Relaxed structures from a DFT study of a free-standing (112) film of 6 cation layers cut from anatase (I41/amd) TiO2; with 1 HF taken up on each face per 29 Å² cell

They can include metastable forms, forms that only their symmetry keeps from distorting, and reference structures, such as a clean host or a free molecule. Many lattices were held, and may come from another functional. Learned potentials proposed many of the starting structures, and made any amorphous part.

A film (2 F, 2 H, 24 O and 12 Ti atoms), relaxed in r2SCAN+rVV10:
40
Lattice="5.3382 0 0 0 5.4615 0 0 0 28" pbc="T T F"
F 3.986 5.095 6.996
H 0.317 5.268 7.061
O 2.483 2.831 7.198
O 1.225 0.112 7.285
Ti 2.663 4.382 8.061
Ti 1.489 1.741 8.346
O 2.673 0.819 9.229
O 1.346 3.515 9.242
O 5.258 1.502 9.454
O 3.977 4.186 9.519
Ti 4.047 0.436 10.549
Ti 5.299 3.187 10.479
O 4.003 2.15 11.497
O 0.019 4.915 11.46
O 2.683 0.1 11.879
O 1.308 2.838 11.885
Ti 2.639 1.837 12.839
Ti 1.363 4.556 12.843
O 1.324 0.824 13.804
O 2.658 3.562 13.823
O 3.992 1.528 14.199
O 5.327 4.253 14.179
Ti 5.309 0.515 15.164
Ti 4.033 3.257 15.159
O 0.016 2.252 16.122
O 3.979 4.974 16.119
O 1.335 0.201 16.505
O 2.69 2.898 16.541
Ti 1.38 1.915 17.453
Ti 2.631 4.626 17.524
O 2.592 0.851 18.547
O 1.308 3.626 18.482
O 0.005 1.531 18.771
O 4.013 4.296 18.764
Ti 4.162 0.609 19.657
Ti 5.335 3.429 19.941
O 3.897 2.236 20.718
O 5.161 4.981 20.802
H 2.988 2.541 20.94
F 1.318 2.71 21.004

A film (2 F, 2 H, 24 O and 12 Ti atoms), relaxed in r2SCAN+rVV10:
40
Lattice="5.3382 0 0 0 5.4615 0 0 0 28.7" pbc="T T F"
H 1.196 5.243 6.99
F 0.09 2.029 7.637
O 1.715 0.03 7.76
O 2.685 2.837 7.955
Ti 1.441 1.761 8.784
Ti 2.637 4.294 9.016
O 2.673 0.702 9.863
O 1.378 3.448 9.94
O 4.14 4.173 10.127
O 0.039 1.415 10.256
Ti 4.039 0.434 11.136
Ti 5.31 3.089 11.28
O 3.952 2.15 12.144
O 5.319 4.839 12.195
O 2.681 0.069 12.566
O 1.31 2.793 12.591
Ti 1.353 4.552 13.508
Ti 2.646 1.774 13.566
O 1.33 0.793 14.508
O 2.662 3.52 14.513
O 4.015 1.495 14.869
O 0.005 4.217 14.902
Ti 4.021 3.238 15.836
Ti 5.306 0.47 15.883
O 5.335 2.21 16.83
O 3.961 4.951 16.808
O 1.327 0.167 17.208
O 2.679 2.868 17.236
Ti 1.367 1.892 18.144
Ti 2.625 4.59 18.231
O 2.586 0.817 19.245
O 1.306 3.595 19.187
O 0.005 1.5 19.481
O 4.018 4.266 19.452
Ti 4.151 0.581 20.353
Ti 5.325 3.398 20.647
O 3.888 2.209 21.417
O 5.135 4.947 21.508
H 2.98 2.514 21.645
F 1.315 2.693 21.71
